Orthorhombic Cs3RbBr4F4 from first principles

This crystal was modelled from RbClF (I4/mmm; itself a constructed crystal) by replacing Cl by Br, then replacing 75% of the Rb by Cs in an ordered pattern.

How was it computed?
Structure relaxed by HSE06 in our DFT code. Relaxed separately: r2SCAN (our DFT code) and the machine-learned potential SevenNet-l3i5.

Computing times, on virtual CPUs of a shared AMD EPYC server
Method | k-points | One run
HSE06 (our DFT code) | 4×4×4 | 75 s on 4 CPUs
r2SCAN (our DFT code) | 4×4×4 | 82 s on 1 CPU
LAK (VASP) | 4×4×4 | not given
RS-DDH (VASP) | 2×2×2 | not given
SevenNet-l3i5 | n/a | under 1 s on 1 CPU
One run is the wall time to compute the 12-atom cell from scratch, at fixed geometry with those k-points, plus any analysis of its bands, orbitals and charges, which differs between methods. One run of RS-DDH (VASP) leaves out the run for its permittivity.

The formation energy's elemental references include the Br2 molecule.

What does the calculation predict?
Property | HSE06 | r2SCAN | SevenNet-l3i5
Band gap (eV) | 3.90 | 2.79 | n/a
Formation energy (eV/atom) | −1.871 | −2.023 | −1.890
Volume per atom (Å³) | 30.84 | 29.96 | 31.92
Bulk modulus (GPa) | 17 | 20 | 14
Harmonic-mean electron mass (m_e) | n/a | 1.578 | n/a
Shear modulus (GPa) | 6 | 8 | 6

In HSE06 the gap is indirect. The hybrid RS-DDH in the program VASP disagrees on the band gap, giving 5.62 eV.

What is known of its stability?
At 0 K, PBEsol in our DFT code finds no imaginary vibration at the zone centre. Its HSE06 energy of mixing from RbBrF and CsBrF in the I4/mmm structure is +4 meV/atom.

Where are the atoms?
The crystal is orthorhombic, Amm2 (No. 38), with a = 6.075 Å, b = 6.072 Å, c = 20.066 Å. Its sites are F 2a (0, 0, 0.6797), 2b (1/2, 0, 0.1826), 2b (1/2, 0, 0.8166), 2a (0, 0, 0.3097); Br 2a (0, 0, 0.5605), 2b (1/2, 0, 0.0605), 2b (1/2, 0, 0.9435), 2a (0, 0, 0.4434); Cs 2a (0, 0, 0.8290), 2b (1/2, 0, 0.3294), 2b (1/2, 0, 0.6712); Rb 2a (0, 0, 0.1740). Cs has 5 F at 2.92 to 3.06 Å; Rb has 5 F at 2.72 to 3.04 Å.